Relaxed structures: amorphous Si89Sr11 oxynitride with 33% N

A learned potential made each cell by melting and quenching, and DFT then relaxed it at 0 K.

A cell of the glass, with its volume free (N20O40Si33Sr4), relaxed in r2SCAN+rVV10:
97
Lattice="11.1249 0 0 0 11.1249 0 0 0 11.1249" pbc="T T T"
O 4.946 1.262 0.084
O 6.818 4.567 0.119
O 7.059 8.581 0.137
O 4.405 9.026 0.223
Si 10.25 10.434 0.647
N 8.773 6.394 0.893
N 9.677 8.782 0.876
O 0.673 10.565 0.879
Si 1.463 3.19 1.195
O 9.302 0.581 1.295
O 2.839 2.263 1.342
N 8.733 3.327 1.264
Si 8 4.842 1.318
Si 4.429 1.828 1.48
O 0.166 2.291 1.519
Si 9.698 2.13 1.908
O 5.541 2.894 2.022
Si 9.599 7.464 2.004
Sr 4.191 7.352 2.097
N 1.507 4.563 2.18
O 4.367 0.504 2.505
N 7.022 5.281 2.73
N 4.247 5.072 2.959
Si 5.655 4.212 3.056
N 10.751 6.788 3.083
N 8.486 7.937 3.263
Si 2.768 4.495 3.38
Si 0.417 5.265 3.393
O 9.465 1.827 3.534
Si 7.288 6.694 3.796
Si 4.146 0.04 4.038
O 2.83 2.946 3.971
N 10.397 4.298 4.031
N 5.857 7.43 4.188
O 4.35 9.559 4.184
N 1.808 5.484 4.42
Si 9.656 7.253 4.381
O 5.88 3.417 4.474
O 2.7 0.415 4.581
Si 10.306 2.808 4.607
Sr 7.833 10.586 4.637
O 5.281 0.813 4.939
Si 2.154 1.886 4.988
N 0.512 1.759 5.108
N 8.429 6.32 5.096
Si 4.718 8.188 5.057
O 3.339 7.399 5.346
O 10.518 8.237 5.334
Si 5.799 2.245 5.553
O 10.066 10.81 5.704
Si 2.505 6.062 5.806
O 7.314 1.764 5.933
N 9.706 2.515 6.264
Si 10.785 9.456 6.315
Si 10.655 1.125 6.351
O 2.692 2.303 6.454
O 3.489 4.919 6.459
O 1.23 9.871 6.527
O 5.104 8.662 6.62
Si 8.179 5.976 6.707
O 7.577 9.474 6.687
Si 8.22 2.78 6.882
N 7.622 4.39 6.925
N 5.195 2.931 7.016
O 1.468 6.413 7.008
Si 3.574 3.441 7.148
O 6.99 6.899 7.359
Si 6.642 8.471 7.446
O 9.57 6.405 7.47
O 10.711 0.75 7.93
Si 6.378 3.766 7.925
N 10.202 9.17 7.879
Si 2.125 9.908 7.916
N 3.599 10.684 8.002
Si 4.267 9.163 8.096
N 2.769 8.312 8.346
O 7.484 2.537 8.42
Si 1.789 6.943 8.52
Si 10.013 7.577 8.496
O 3.105 3.456 8.685
N 5.728 8.772 8.902
Si 10.662 10.518 8.85
O 5.719 4.774 8.958
O 0.316 7.21 9.179
O 1.131 10.337 9.168
O 2.485 5.86 9.491
O 8.781 7.682 9.536
Si 2.768 4.348 9.972
O 9.78 10.709 10.165
Si 5.508 5.148 10.526
Si 5.611 8.359 10.55
O 1.537 3.653 10.746
O 5.347 6.726 10.789
Sr 7.296 1.829 10.908
O 4.098 4.448 10.932
Sr 2.842 10.897 10.946
Si 8.51 7.857 11.107

A cell of the glass, with its volume free (N20O42Si34Sr4), relaxed in r2SCAN+rVV10:
100
Lattice="11.1777 0 0 0 11.1777 0 0 0 11.1777" pbc="T T T"
Si 7.474 7.845 0.141
O 2.369 0.436 0.421
O 2.252 3.008 0.397
Si 10.937 5.765 0.697
N 1.089 6.845 0.792
Si 9.59 9.805 0.824
O 7.28 6.383 0.87
Si 2.526 10.111 1.027
Si 2.721 6.386 1.057
Si 9.402 3.484 1.247
N 11.118 4.112 1.192
O 9.019 1.913 1.348
Si 4.977 8.616 1.333
N 8.351 8.73 1.423
O 4.122 9.983 1.515
O 3.883 7.402 1.602
Si 1.597 3.726 1.699
O 9.83 6.47 1.653
O 2.55 5.053 1.935
N 10.329 10.932 1.889
Si 8.332 5.926 2.061
N 1.655 9.613 2.322
N 8.572 4.331 2.465
Si 9.545 1.109 2.661
O 5.913 8.519 2.688
Si 7.539 8.374 2.919
Si 0.36 10.36 3.002
N 1.851 2.945 3.189
O 7.904 6.831 3.345
N 10.279 2.462 3.515
O 10.429 9.351 3.845
N 8.486 0.496 3.87
Si 9.197 3.774 3.991
N 0.704 0.382 4.094
Si 0.645 2.02 4.084
Sr 3.587 9.307 4.062
O 7.905 9.143 4.28
O 1.994 7.419 4.403
Si 9.126 10.199 4.481
O 7.837 3.062 4.576
Si 2.608 3.347 4.673
O 9.965 4.84 4.839
Sr 10.597 7.029 4.758
O 6.047 1.073 5.021
Si 7.586 1.532 4.986
O 2.776 4.892 5.159
O 3.923 2.629 5.288
O 1.345 2.622 5.534
Si 2.532 6.468 5.541
O 3.688 11.161 5.589
Si 4.668 1.216 5.929
O 3.953 7.093 6.145
N 9.558 10.448 6.061
Sr 1.209 10.835 6.405
O 8.167 1.503 6.536
O 1.427 6.44 6.742
Si 9.31 0.556 7.127
N 11.036 8.631 7.212
O 8.37 8.143 7.261
Si 9.519 9.287 7.368
O 10.737 1.366 7.492
N 4.916 1.652 7.531
Si 4.623 6.782 7.61
Sr 2.948 3.201 7.738
O 10.371 6.105 7.808
Si 0.409 7.203 7.79
N 6.179 6.582 7.89
O 3.527 5.604 8.224
O 2.224 10.1 8.243
Si 7.201 7.785 8.34
N 9.041 10.628 8.411
O 6.376 9.194 8.534
O 8.556 4.442 8.684
O 11.059 3.736 8.825
O 3.756 7.893 8.799
Si 10.039 5.039 8.94
Si 10.814 2.127 8.961
Si 5.476 1.631 9.091
Si 2.811 6.581 9.348
N 1.231 7.2 9.301
Si 3.067 9.437 9.336
N 9.136 1.869 9.513
O 6.499 2.908 9.499
O 1.155 1.696 9.563
Si 8.328 0.31 9.687
Si 8.065 3.267 9.699
N 6.568 0.372 9.755
O 8.031 7.658 9.81
O 4.326 10.327 9.785
O 3.919 1.929 9.893
Si 5.885 9.958 9.859
O 10.318 5.764 10.367
Si 2.467 1.711 10.65
O 3.294 5.986 10.746
Si 0.893 8.108 10.812
N 2.305 9.06 10.835
O 8.687 10.681 11.012
O 8.538 3.911 11.113
N 5.987 8.735 11.146
O 10.688 8.928 11.097

A cell of the glass, with its volume free (N20O40Si33Sr4), relaxed in r2SCAN+rVV10:
97
Lattice="11.2221 0 0 0 11.2221 0 0 0 11.2221" pbc="T T T"
Si 0.353 2.263 0.01
O 7.294 8.86 0.203
N 1.565 3.536 0.253
O 1.328 7.472 0.342
O 10.024 1.889 0.446
O 1.192 1.046 0.633
O 7.983 3.169 0.657
O 10.379 5.49 0.715
Si 6.409 0.71 0.824
O 5.663 2.22 0.84
Si 1.81 10.787 0.839
Si 6.443 3.642 0.882
Si 0.018 8.315 0.864
O 0.404 9.892 0.867
O 3.581 5.125 0.952
O 5.225 10.938 1.391
Si 8.728 1.959 1.505
N 7.842 0.57 1.752
Si 1.513 3.759 1.932
O 0.114 3.051 2.236
Si 10.94 6.025 2.238
Si 3.025 5.858 2.295
O 3.594 7.411 2.298
N 2.604 10.425 2.258
O 6.219 4.287 2.365
N 1.387 5.437 2.385
N 10.757 7.695 2.365
Si 4.193 10.727 2.6
Sr 8.542 9.361 2.663
O 2.604 3.028 2.882
O 8.973 2.65 2.97
Si 4.908 7.838 3.08
Si 10.283 3.432 3.416
O 10.161 5.063 3.36
O 5 9.371 3.372
Si 5.594 5.063 3.601
N 3.876 5.182 3.633
N 6.06 6.79 3.58
O 4.392 0.56 3.783
Si 3.127 3.767 4.249
Sr 1.051 10.212 4.275
O 10.864 2.66 4.693
O 10.002 9.388 4.817
N 4.378 2.884 5.005
Si 3.768 1.239 5.116
N 2.069 1.15 5.2
N 6.317 4.841 5.178
Si 6.842 6.553 5.195
N 8.196 7.502 5.213
N 1.897 3.935 5.431
Si 1.017 2.428 5.551
Si 9.727 8.007 5.614
Si 5.183 3.86 6.173
O 4.621 0.48 6.302
O 5.881 7.193 6.377
N 4.074 5.087 6.816
N 10.625 7.527 6.853
O 0.246 2.263 7.012
Si 2.402 4.577 6.956
Sr 7.074 9.399 6.971
O 1.362 5.72 7.338
Si 4.955 6.37 7.495
O 6.866 0.445 7.638
Si 5.414 1.11 7.602
N 5.363 2.868 7.568
O 3.971 7.563 7.893
Si 0.3 6.756 8.008
N 2.447 3.237 8.096
O 3.298 9.929 8.341
Si 1.115 2.178 8.36
O 1.614 0.672 8.662
Si 4.024 2.815 8.715
O 5.963 5.979 8.688
N 4.249 1.128 8.926
O 1.236 7.789 8.91
O 7.834 4.04 8.98
Si 4.098 8.712 9.008
Si 2.988 0.033 9.219
O 10.766 5.882 9.22
O 5.63 9.197 9.25
O 8.102 9.25 9.224
Sr 8.445 1.879 9.28
O 0.072 2.415 9.604
Si 7.09 5.242 9.664
O 2.429 5.692 9.924
O 4.054 3.635 10.107
N 8.236 6.451 10.158
Si 2.095 7.255 10.171
Si 6.822 9.925 10.159
O 3.494 8.07 10.35
Si 8.42 8.121 10.425
N 6.77 0.286 10.454
Si 9.922 6.254 10.556
O 2.748 10.68 10.719
Si 2.874 4.449 10.85
N 10.024 7.991 10.916
O 6.238 4.818 11.019

A cell of the glass, with its volume free (N20O40Si33Sr4), relaxed in r2SCAN+rVV10:
97
Lattice="10.8495 0 0 0 10.8495 0 0 0 10.8495" pbc="T T T"
N 4.064 10.297 0.014
Si 0.839 3.67 0.095
Si 3.766 4.695 0.202
N 6.804 1.646 0.535
Si 9.543 9.135 0.612
O 5.051 3.873 0.748
Si 2.048 6.789 0.69
O 2.925 8.138 0.779
O 5.727 8.396 1.02
O 2.182 0.927 1.211
O 4.57 1.629 1.199
Si 4.188 9.002 1.17
Si 6.024 2.775 1.538
N 2.979 5.533 1.466
O 8.179 8.925 1.463
O 0.646 6.802 1.566
O 0.889 3.842 1.69
O 7.216 3.991 1.666
O 10.702 9.427 1.716
Si 6.773 8.967 2.192
Si 3.26 1.639 2.274
O 9.52 5.085 2.296
O 9.196 2.474 2.423
Si 8.481 3.92 2.65
Si 2.14 4.443 2.581
O 6.39 10.491 2.619
Si 10.719 6.059 2.783
O 4.237 8.965 2.796
N 3.054 3.121 3.026
O 5.967 2.292 3.114
Si 0.366 10.05 3.104
O 0.223 0.809 3.194
O 1.897 9.665 3.256
N 3.918 0.611 3.546
O 9.799 7.183 3.515
Si 5.682 0.727 3.642
O 6.873 8.06 3.552
Si 9.845 1.706 3.689
N 1.195 5.405 3.74
Si 3.375 9.863 3.832
O 7.996 3.977 4.237
O 8.706 0.765 4.366
O 10.507 9.48 4.446
O 10.265 2.858 4.787
Si 10.018 8.011 4.876
Sr 4.509 3.084 5.105
Si 6.981 7.887 5.143
N 6.105 0.776 5.232
Si 1.538 5.994 5.333
N 3.618 9.22 5.364
Si 8.96 3.566 5.511
Si 7.683 0.906 5.654
N 3.143 6.273 5.723
N 0.214 7.066 5.805
N 8.526 8.25 5.752
Si 4.096 7.625 5.997
N 5.77 7.376 6.061
O 9.211 4.953 6.283
N 8.282 2.374 6.53
O 0.953 4.953 6.618
Si 10.424 5.863 6.877
Si 3.331 9.804 6.937
N 8.216 10.788 6.991
Si 8.754 9.218 7.199
O 1.785 10.201 7.179
O 3.854 2.903 7.435
O 4.187 0.2 7.495
O 3.776 8.333 7.585
O 10.322 9.212 7.663
Si 8.901 1.318 7.77
Sr 2.82 5.134 8.151
Si 0.55 10.326 8.188
N 10.482 0.947 8.31
Si 3.958 1.595 8.343
N 9.956 6.366 8.402
O 7.961 8.447 8.399
O 8.162 1.749 9.181
Si 8.65 7.172 9.213
Sr 5.591 7.956 9.291
O 2.735 1.323 9.379
O 5.188 1.712 9.402
O 7.376 6.286 9.567
Sr 6.758 4.014 9.716
O 4.461 5.513 9.836
Si 0.021 6.423 9.894
N 1.65 6.661 9.916
N 1.027 10.401 9.913
Si 10.633 0.785 10.054
O 6.578 10.469 10.11
O 10.671 4.793 10.343
Si 7.806 0.691 10.436
O 2.432 3.806 10.406
N 9.719 7.712 10.474
Si 2.492 0.229 10.578
O 0.155 2.228 10.65
Si 5.378 0.718 10.747
N 9.294 10.755 10.73

A cell of the glass, with its volume free (N20O41Si33Sr5), relaxed in r2SCAN+rVV10:
99
Lattice="11.0244 0 0 0 11.0244 0 0 0 11.0244" pbc="T T T"
Si 1.733 0.278 0.046
O 0.975 4.891 0.172
Si 0.122 8.6 0.156
O 1.138 9.856 0.409
Sr 5.66 7.87 0.601
O 7.74 9.065 0.904
O 6.942 5.865 1.202
Si 0.569 1.906 1.308
N 2.147 1.163 1.427
O 10.512 8.044 1.466
O 3.1 3.818 1.625
Si 1.603 4.525 1.615
O 10.436 0.919 1.933
N 0.397 3.391 2.09
Si 7.046 4.805 2.394
O 1.855 5.932 2.388
N 5.862 3.524 2.541
N 8.36 3.648 2.492
Si 4.181 3.589 2.868
Si 2.732 0.844 2.965
N 7.396 0.948 3.107
Si 9.992 3.677 3.117
O 3.526 10.409 3.088
Sr 9.093 7.913 3.151
Si 7.195 2.554 3.27
O 3.628 7.725 3.273
Si 10.629 0.778 3.542
Si 2.885 6.271 3.592
N 3.723 2.107 3.672
O 3.915 5.02 3.719
N 10.329 5.105 3.841
O 6.983 5.629 3.839
N 1.28 0.677 3.87
O 10.156 2.295 4.105
Si 3.404 9.138 4.113
N 9.725 10.485 4.234
Si 8.055 0.009 4.255
O 7.103 9.696 4.623
N 1.894 9.217 4.946
N 7.195 3.104 5.047
O 2.064 6.51 4.952
O 4.621 9.266 5.195
Si 7.171 4.81 5.267
Si 10.12 5.716 5.325
Si 4.166 1.798 5.377
Si 1.59 10.902 5.365
N 10.517 7.357 5.509
Si 1.14 7.736 5.576
N 5.63 0.855 5.714
Si 5.881 10.163 5.651
O 2.945 0.749 5.779
Sr 1.18 2.855 5.813
O 8.494 5.605 5.844
N 8.344 0.645 5.903
Si 9.838 10.844 6.038
Si 7.107 1.758 6.164
N 3.973 3.249 6.193
N 0.346 0.38 6.336
O 6.031 5.202 6.359
O 10.773 4.738 6.527
Si 4.662 4.519 6.989
O 1.646 7.795 7.122
O 6.436 9.618 7.141
O 9.66 9.625 7.244
Sr 8.534 7.437 7.411
O 3.833 5.829 7.512
O 3.249 10.087 7.66
N 7.036 2.051 7.871
Si 2.297 8.833 8.124
Si 10.551 4.724 8.156
O 4.367 1.381 8.422
O 10.852 3.128 8.458
O 5.174 3.961 8.517
Si 10.492 10.024 8.633
O 10.199 0.586 8.664
Si 5.559 2.418 8.68
O 9.17 5.347 8.662
O 0.815 5.527 8.691
O 1.031 9.664 8.712
Si 6.608 9.823 8.737
Si 3.92 10.928 8.859
Si 4.025 6.497 8.996
O 3.352 8.001 9.024
Si 7.656 1.51 9.432
O 7.348 8.495 9.385
O 5.174 10.061 9.431
Si 10.466 1.932 9.486
O 5.502 6.545 9.593
N 7.699 10.856 9.575
O 8.944 2.322 10.025
Sr 7.203 4.815 10.033
N 9.919 9.198 10.035
O 2.968 0.07 10.104
O 3.057 5.744 10.069
Si 1.452 5.956 10.1
O 6.316 2.238 10.156
O 1.012 7.465 10.406
Si 8.301 9.448 10.501
N 0.575 1.554 10.65

A cell of the glass, with its volume free (N20O40Si33Sr4), relaxed in r2SCAN+rVV10:
97
Lattice="10.9343 0 0 0 10.9343 0 0 0 10.9343" pbc="T T T"
N 7.749 1.186 0.044
O 7.439 4.083 0.007
Si 4.952 9.492 0.038
O 3.096 2.105 0.08
N 1.59 9.337 0.176
O 7.244 6.778 0.269
N 4.601 0.02 0.709
N 5.531 2.728 0.717
Si 0.743 7.974 0.65
Si 9.21 1.617 0.862
Si 4.987 4.345 0.962
N 5.009 8.144 1.144
O 1.126 2.829 1.261
O 1.683 6.767 1.267
Si 9.308 9.72 1.258
O 10.018 0.264 1.359
N 3.38 4.397 1.529
Si 6.218 6.951 1.543
Si 2.734 2.773 1.552
N 10.357 8.494 1.685
O 5.889 5.362 1.959
O 9.001 2.449 2.22
Si 2.551 5.76 2.207
O 7.961 9.737 2.219
Sr 1.906 10.542 2.414
O 3.148 1.803 2.747
Si 4.543 8.082 2.84
Sr 5.509 0.963 2.918
O 3.654 6.695 2.984
O 10.019 6.165 3.073
O 1.481 4.963 3.165
N 6.37 7.592 3.17
Si 10.313 7.811 3.241
Si 7.507 8.85 3.515
N 3.959 9.386 3.673
Si 9.085 2.516 3.829
Si 0.069 5.151 3.91
N 0.862 8.182 3.852
O 8.877 8.145 4.031
O 9.938 3.926 4.134
N 7.444 2.602 4.313
O 10.191 1.422 4.421
Sr 7.749 5.416 4.449
O 6.814 9.951 4.482
Si 1.223 7.466 5.291
Si 3.583 9.082 5.292
N 0.436 5.864 5.427
O 2.841 7.646 5.625
Si 7.007 2.066 5.847
Si 10.523 0.728 5.856
O 2.675 10.304 5.885
Si 6.4 9.9 6.096
O 4.943 9.063 6.235
N 9.734 10.357 6.244
N 6.105 0.641 6.396
O 8.505 1.926 6.519
O 0.483 8.247 6.483
N 1.05 1.317 6.633
O 5.896 2.985 6.723
N 8.919 4.975 6.795
Si 10.579 5.193 6.781
N 7.4 8.915 6.994
Si 2.426 0.396 7.113
O 3.648 1.452 7.302
O 0.517 3.913 7.263
Si 8.83 9.695 7.461
Si 5.236 1.679 7.584
Si 0.619 2.433 7.877
Si 0.253 7.983 8.015
Si 8.6 1.656 8.132
O 0.115 6.26 8.115
O 10.162 1.831 8.33
Si 8.274 4.562 8.292
Sr 5.689 7.773 8.294
O 9.797 8.679 8.389
N 8.228 0.055 8.525
O 2.224 10.63 8.576
O 7.015 5.615 8.733
O 1.683 8.144 8.73
N 7.77 2.973 8.781
N 5.475 1.739 9.314
O 1.375 2.492 9.304
O 9.304 5.082 9.493
Si 2.329 9.357 9.617
Si 10.713 5.751 9.727
O 3.954 9.008 9.707
O 6.347 9.628 10.06
Si 7.686 10.619 10.07
Si 6.847 2.586 10.294
O 0.755 4.683 10.389
Si 6.82 5.432 10.353
O 10.801 7.163 10.436
O 5.183 5.265 10.5
Si 0.646 3.071 10.656
O 8.769 9.585 10.703
Si 4.583 1.499 10.816
O 10.069 2.524 10.779
